Relaxed structures: I4/mcm TiSb2(101) on R-3m As(0001)

3 cells of TiSb2(101) on 7 of As(0001), with [010] along [10-10]; the film is strained by −0.5% and −2.3% in the plane and +1.4% along its normal. The learned potential PET-MAD placed the film on the substrate, for up to three pairs of terminations. DFT then relaxed up to 6 Å on each side of the interface, with the rest of the substrate held and the rest of the film rigid, and the same atoms of each slab alone.

The interface (56 As, 36 Sb and 18 Ti atoms), relaxed in r2SCAN+rVV10:
110
Lattice="0 6.5218 0 -13.1787 -3.2609 0 0 0 40.32" pbc="T T F"
As -13.174 -3.258 7.082
As -11.291 0.003 7.082
As -7.526 0.003 7.082
As -3.76 0.003 7.082
As -9.409 3.264 7.082
As -5.643 3.264 7.082
As -1.878 3.264 7.082
As -11.292 -2.171 8.376
As -13.175 1.09 8.376
As -9.409 1.09 8.376
As -5.644 1.09 8.376
As -1.879 1.09 8.376
As -7.527 4.351 8.376
As -3.761 4.351 8.376
As -9.413 -1.087 10.674
As -5.647 -1.087 10.674
As -11.295 2.174 10.674
As -7.53 2.174 10.674
As -3.765 2.174 10.674
As 0.001 2.174 10.674
As -1.882 5.435 10.674
As -11.296 0 11.953
As -7.531 0 11.953
As -3.765 0 11.953
As 0 0 11.953
As -9.413 3.261 11.953
As -5.648 3.261 11.953
As -1.883 3.261 11.953
As -11.296 -2.174 14.245
As -9.413 1.087 14.245
As -5.648 1.087 14.245
As -1.883 1.087 14.245
As -7.531 4.348 14.245
As -3.765 4.348 14.245
As 0 4.348 14.245
As -13.175 -1.074 15.525
As -9.411 -1.079 15.529
As -5.647 -1.086 15.519
As -11.304 2.174 15.518
As -7.536 2.187 15.538
As -3.776 2.175 15.521
As -1.887 5.445 15.54
As -3.742 -0.022 17.709
As -1.884 3.249 17.744
As -0.056 6.467 17.695
As -11.269 0.033 17.777
As -9.412 3.219 17.857
As -7.48 0.045 18.004
As -5.776 3.276 18.074
As -11.378 -2.175 18.957
As -1.882 1.056 18.992
As -0.019 4.346 19.069
As -3.709 4.365 19.069
As -9.394 1.082 19.25
As -5.476 1.091 19.277
As -7.738 4.437 19.294
Sb -2.576 5.612 21.43
Sb -11.23 -0.859 21.464
Sb -7.249 2.112 21.551
Ti -4.577 1.155 21.83
Ti -0.086 4.413 21.782
Ti -8.76 -2.07 21.865
Sb -1.875 2.333 22.116
Sb -10.637 2.373 22.196
Sb -6.173 -1.039 22.25
Sb -0.155 0.287 23.38
Sb -8.922 0.308 23.474
Sb -4.522 3.503 23.468
Ti -10.669 -2.001 24.096
Ti -6.252 1.235 24.1
Ti -1.866 4.508 24.066
Sb -12.401 0.218 24.422
Sb -3.589 0.203 24.45
Sb -7.992 3.501 24.475
Sb -6.445 -1.044 25.821
Sb -10.875 2.208 25.808
Sb -2.065 2.203 25.798
Ti -12.582 -2.069 26.218
Ti -8.186 1.206 26.229
Ti -3.785 4.45 26.232
Sb -9.882 -1.059 26.674
Sb -5.489 2.201 26.674
Sb -1.096 5.462 26.674
Sb -12.698 0.219 27.993
Sb -3.912 0.219 27.993
Sb -8.305 3.48 27.993
Ti -10.038 1.234 28.454
Ti -1.252 1.234 28.454
Ti -5.645 4.495 28.454
Sb -7.368 0.226 28.883
Sb -11.761 3.487 28.883
Sb -2.975 3.487 28.883
Sb -10.219 -1.03 30.19
Sb -5.826 2.231 30.19
Sb -1.433 5.492 30.19
Ti -11.973 1.182 30.607
Ti -3.187 1.182 30.607
Ti -7.58 4.442 30.607
Sb -4.902 -1.118 31.235
Sb -9.294 2.143 31.235
Sb -0.509 2.143 31.235
Sb -7.556 0.126 32.585
Sb -11.949 3.386 32.585
Sb -3.163 3.386 32.585
Ti -9.369 -1.935 32.744
Ti -4.976 1.326 32.744
Ti -0.583 4.587 32.744
Sb -11.36 0.115 33.284
Sb -2.575 0.115 33.284
Sb -6.968 3.376 33.284

The strained slab of I4/mcm TiSb2(101) alone (36 Sb and 18 Ti atoms), relaxed in r2SCAN+rVV10:
54
Lattice="0 6.5218 0 -13.1787 -3.2609 0 0 0 25.6" pbc="T T F"
Sb -11.281 -0.988 6.815
Sb -6.889 2.272 6.816
Sb -2.496 5.534 6.816
Ti -8.888 -2.171 7.391
Ti -4.496 1.09 7.391
Ti -0.103 4.35 7.391
Sb -6.299 -0.957 7.603
Sb -10.693 2.304 7.603
Sb -1.907 2.304 7.603
Sb -8.956 0.271 8.855
Sb -0.171 0.271 8.855
Sb -4.563 3.531 8.856
Ti -10.688 -1.99 9.543
Ti -6.295 1.271 9.543
Ti -1.902 4.532 9.543
Sb -12.442 0.21 9.958
Sb -3.656 0.21 9.959
Sb -8.049 3.47 9.958
Sb -6.505 -1.044 11.28
Sb -10.898 2.217 11.28
Sb -2.113 2.216 11.28
Ti -12.625 -2.067 11.705
Ti -8.232 1.194 11.705
Ti -3.839 4.455 11.705
Sb -9.932 -1.056 12.148
Sb -5.539 2.205 12.148
Sb -1.146 5.466 12.148
Sb -12.748 0.223 13.468
Sb -3.963 0.223 13.468
Sb -8.355 3.483 13.468
Ti -10.088 1.237 13.929
Ti -1.302 1.237 13.929
Ti -5.695 4.498 13.929
Sb -7.418 0.229 14.358
Sb -11.811 3.49 14.358
Sb -3.025 3.49 14.358
Sb -10.269 -1.026 15.664
Sb -5.876 2.234 15.664
Sb -1.483 5.495 15.664
Ti -12.023 1.185 16.082
Ti -3.237 1.185 16.082
Ti -7.63 4.446 16.082
Sb -4.952 -1.114 16.709
Sb -9.345 2.146 16.709
Sb -0.559 2.146 16.709
Sb -7.606 0.129 18.059
Sb -11.999 3.39 18.059
Sb -3.213 3.39 18.059
Ti -9.419 -1.931 18.219
Ti -5.026 1.329 18.219
Ti -0.633 4.59 18.219
Sb -11.411 0.118 18.759
Sb -2.625 0.118 18.759
Sb -7.018 3.379 18.759
